Relaxed point defects in Cu6TaNbS8 (P-4m2)

Each is one defect in a periodic cell, named by the atoms that it adds and removes. Nearby atoms may have rearranged, and its site needn't be the most stable one. Unless it was free, the lattice is the bulk crystal's, which may come from another functional.

Nb in place of one Cu atom (Cu17Nb4S24Ta3, charge +2), loosely relaxed in r2SCAN:
48
Lattice="0 -7.7628 -5.4895 7.7628 0 -5.4895 7.7628 -7.7628 5.4895" pbc="T T T"
S 5.822 -7.751 -9.574
Cu 9.652 -9.749 -8.226
Cu 5.865 -5.758 -8.211
Nb 7.765 -7.756 -8.14
S 11.611 -9.765 -6.911
S 7.76 -9.661 -6.856
S 7.758 -5.857 -6.846
Cu 11.636 -11.643 -5.484
Nb 0.03 -7.748 -5.487
Cu 7.762 -7.768 -5.447
S 9.756 -11.653 -4.067
S 13.529 -11.605 -4.066
S 5.854 -7.78 -4.093
S 9.658 -7.779 -4.078
S 2 -3.859 -4.074
S 5.783 -3.9 -4.085
S 9.75 -3.89 -4.09
S 1.975 -7.76 -4.046
Cu 9.748 -13.623 -2.776
Cu 5.817 -5.844 -2.768
Cu 9.69 -5.836 -2.752
Cu 5.883 -1.984 -2.752
Ta 11.635 -11.624 -2.738
Cu 5.812 -9.711 -2.748
Cu 9.68 -9.7 -2.729
Cu 13.539 -9.641 -2.746
Nb 7.75 -7.77 -2.749
Cu 1.903 -5.775 -2.716
Ta 3.896 -3.883 -2.749
Ta 11.632 -3.89 -2.745
S 7.766 -13.557 -1.433
S 11.662 -13.522 -1.413
S 7.744 -9.665 -1.404
S 11.624 -9.736 -1.405
S 7.745 -5.86 -1.424
S 3.871 -5.762 -1.421
S 11.633 -5.775 -1.407
S 3.921 -1.987 -1.425
Cu 7.757 -7.754 -0.051
Cu 11.664 -11.618 0
Cu 3.885 -3.881 -0.005
S 5.863 -7.758 1.359
S 9.662 -7.766 1.352
S 5.759 -3.911 1.421
Nb 7.764 -7.758 2.645
Cu 9.753 -9.659 2.733
Cu 5.773 -5.87 2.729
S 7.767 -9.712 4.07
